Relaxed structures from a DFT study of a vacancy of O next to a vacancy of Sn in SnO (P4/nmm)

They can include metastable forms, forms that only their symmetry keeps from distorting, and reference structures, such as a clean host or a free molecule. Many lattices were held, and may come from another functional. Learned potentials proposed many of the starting structures, and made any amorphous part.

A supercell with the defect (59 O and 59 Sn atoms), relaxed in r2SCAN:
118
Lattice="-3.8079 -7.6159 9.8774 7.6159 3.8079 9.8774 -7.6159 11.4238 0" pbc="T T T"
Sn -2.754 4.742 1.175
Sn -0.947 -0.998 3.808
Sn -4.708 2.877 3.773
Sn -0.924 2.853 3.807
Sn -4.736 6.666 3.786
Sn -0.939 6.715 3.776
Sn -4.812 10.422 3.809
O -2.861 -0.966 4.941
O -0.936 0.92 4.938
O 2.8 0.923 4.94
O -0.923 4.8 4.897
O -6.671 6.625 4.902
O -2.83 6.695 4.942
O -2.899 10.464 4.93
O 0.923 -1.015 5.024
O -4.731 0.992 4.951
O -2.795 2.867 4.963
O 0.936 2.864 5.006
O -4.717 4.773 4.95
O -8.601 8.508 4.973
O -4.783 8.527 4.987
O -0.94 8.61 4.97
Sn -6.667 4.747 6.048
Sn -2.894 -2.888 6.076
Sn 0.932 0.923 6.134
Sn -2.835 0.95 6.102
Sn -2.808 4.789 6.095
Sn 0.947 4.801 6.101
Sn -6.686 8.502 6.127
Sn -2.854 8.574 6.122
Sn -2.891 12.346 6.085
Sn -8.408 2.803 8.615
Sn -4.786 -0.897 8.718
Sn -0.948 -0.936 8.717
Sn -4.663 2.924 8.703
Sn -0.919 2.903 8.734
Sn 2.755 2.909 8.703
Sn -4.766 6.619 8.732
Sn 2.911 6.676 8.75
Sn -0.944 6.774 8.72
Sn -4.8 10.433 8.736
Sn -1.117 14.155 8.673
Sn -8.663 6.585 8.76
Sn -0.846 10.506 8.784
O -8.381 1.033 9.724
O 4.673 2.941 9.743
O -6.602 3.008 9.709
O 1.046 10.267 9.729
O -4.727 -2.859 9.787
O -1.004 -2.866 9.846
O -2.878 -0.899 9.848
O 2.807 0.99 9.8
O -0.922 4.846 9.833
O 0.967 6.763 9.833
O -1.138 12.382 9.805
O 0.94 -0.982 9.92
O -0.926 0.955 9.872
O -4.75 1.05 9.853
O -2.785 2.903 9.902
O 0.925 2.912 9.943
O 6.906 4.445 9.935
O -8.82 4.519 9.918
O 2.82 4.823 9.94
O -6.818 6.512 9.867
O 4.946 6.496 9.892
O -2.851 6.695 9.851
O -4.875 8.452 9.875
O 3.052 8.477 9.926
O -3.005 10.416 9.945
O -6.587 -0.937 10.001
O -4.704 4.795 9.967
O -1.002 8.615 9.979
O -2.884 -4.772 10.057
Sn 0.892 -2.905 11.025
Sn -2.878 -2.775 11.036
Sn 4.718 0.911 10.993
Sn -6.684 1 11.005
Sn -2.845 0.993 11.023
Sn 0.96 0.96 11.038
Sn -6.673 4.707 11.037
Sn 4.777 4.688 11.037
Sn -2.793 4.82 11.048
Sn 0.936 4.856 11.043
Sn 1.01 8.619 11.021
Sn -2.895 8.556 11.058
Sn -2.867 -6.576 11.212
Sn 2.831 -0.985 13.633
Sn -4.773 6.604 13.642
Sn -0.953 6.668 13.609
Sn -0.986 10.449 13.644
Sn -1 -4.779 13.688
Sn -0.921 -0.947 13.668
Sn -4.759 2.852 13.666
Sn -0.89 2.861 13.654
Sn 2.857 2.874 13.663
O 0.978 6.703 14.741
O -0.956 -2.863 14.825
O 0.971 -0.996 14.844
O 4.708 -0.98 14.798
O -2.829 -0.905 14.794
O 2.841 0.946 14.761
O -0.877 0.955 14.815
O -2.802 2.855 14.769
O -0.906 4.781 14.779
O -6.708 6.613 14.787
O -2.864 6.613 14.778
O -4.783 8.498 14.765
O -0.979 8.562 14.794
O 0.989 2.891 14.873
O -4.776 4.721 14.858
Sn -2.822 4.735 15.95
Sn 0.972 4.811 15.949
Sn -2.881 8.521 15.944
Sn 0.959 -2.9 15.951
Sn 0.988 0.947 15.986
Sn -2.814 0.977 15.97
Sn 2.931 -1.011 18.619
Sn -0.922 2.914 18.631
